Relaxed point defects in Al2O3 (R-3c)

Each is one defect in a periodic cell, named by the atoms that it adds and removes. Nearby atoms may have rearranged, and its site needn't be the most stable one. Unless it was free, the lattice is the bulk crystal's, which may come from another functional.

One O vacancy (Al48O71), relaxed in PBEsol:
119
Lattice="0 5.5125 -8.6763 -9.5478 -8.2687 13.0145 2.387 6.8906 8.6763" pbc="T T T"
Al -0.012 5.512 -6.759
O -0.715 4.256 -5.424
Al -0.012 5.512 -4.086
O -1.654 2.872 -3.257
O 0.735 6.999 -3.261
Al 0 2.754 -2.412
Al -2.388 4.134 -1.924
O -0.731 1.491 -1.084
O -3.31 2.756 -1.085
O -0.731 4.021 -1.085
O -0.926 6.889 -1.086
Al -2.388 1.378 -0.245
Al 0.004 5.511 -0.245
Al 0 2.757 0.243
O -6.432 0.129 1.083
O -1.662 0.112 1.085
O -3.846 1.379 1.084
O -1.654 2.64 1.088
O 0.732 4.244 1.086
O -1.457 5.511 1.084
O 0.733 6.775 1.084
O 0.929 9.649 1.085
Al -4.78 0.002 1.922
Al -2.385 4.134 1.926
Al 0.001 8.268 1.924
Al -2.391 1.377 2.411
Al 0.006 5.509 2.413
O -5.503 -1.265 3.255
O -3.311 0 3.254
O -5.503 1.265 3.252
O -0.715 1.256 3.255
O -3.114 2.868 3.255
O -0.924 4.132 3.254
O -3.114 5.398 3.254
O -0.726 7.003 3.252
O 1.463 8.269 3.252
Al -7.157 -1.375 4.109
Al -2.391 -1.378 4.096
Al -4.774 2.754 4.096
Al 0.006 2.757 4.096
Al -2.384 6.891 4.093
Al -4.78 -0.002 4.585
Al -2.385 4.134 4.582
Al 0.003 8.268 4.581
O -6.431 -2.654 5.425
O -8.627 -1.389 5.424
O -3.846 -1.379 5.423
O -6.432 -0.129 5.424
O -1.662 -0.113 5.423
O -4.045 1.49 5.423
O -1.457 2.753 5.421
O -4.043 4.02 5.423
O 0.732 4.019 5.426
O -1.655 5.625 5.422
O 0.93 6.891 5.423
O -1.654 8.155 5.421
Al -4.773 -2.755 6.263
Al -7.156 1.353 6.262
Al -2.391 1.38 6.266
Al 0.001 5.514 6.262
Al -7.2 -1.455 6.805
Al -4.778 2.757 6.752
Al -0.002 2.758 6.754
Al -2.388 6.892 6.751
O -5.5 -4.016 7.589
O -5.5 -1.496 7.595
O -7.89 0.101 7.596
O -3.116 0.114 7.593
O -5.7 1.375 7.593
O -3.118 2.643 7.592
O -0.731 4.248 7.592
O -5.503 4.254 7.59
O -3.314 5.516 7.591
O 1.462 5.513 7.593
O -0.729 6.777 7.591
Al -7.2 -4.057 8.379
Al -4.775 -0.002 8.433
Al -2.392 4.136 8.433
Al -4.773 -2.757 8.92
Al -7.158 1.378 8.921
Al -2.386 1.378 8.922
Al -4.77 5.537 8.921
Al -0.003 5.511 8.918
O -8.628 -4.124 9.76
O -6.431 -2.859 9.759
O -4.041 -1.265 9.762
O -6.232 0.002 9.764
O -4.043 1.265 9.762
O -6.428 2.871 9.761
O -1.656 2.871 9.76
O -3.848 4.141 9.759
O -1.657 5.4 9.76
Al -7.159 -1.376 10.604
Al -4.771 2.761 10.6
Al -7.157 -4.138 11.074
Al -4.772 0.001 11.09
Al -2.387 4.137 11.088
O -8.089 -5.513 11.93
O -7.889 -2.645 11.928
O -5.699 -1.378 11.932
O -7.892 -0.116 11.929
O -5.504 1.493 11.931
O -3.311 2.756 11.928
O -5.501 4.023 11.933
O -0.727 4.022 11.928
Al -7.161 1.375 12.768
Al -7.158 -1.384 13.26
Al -4.772 2.754 13.256
O -6.234 -2.762 14.101
O -6.43 0.114 14.097
O -3.845 1.376 14.096
O -6.426 2.647 14.107
Al -4.771 0 14.939
Al -7.156 1.376 15.425
O -7.888 -2.876 16.271
O -5.504 1.277 16.264
Al -7.156 -1.378 17.108
O -6.43 -0.11 18.436
Al -7.156 -1.377 19.766
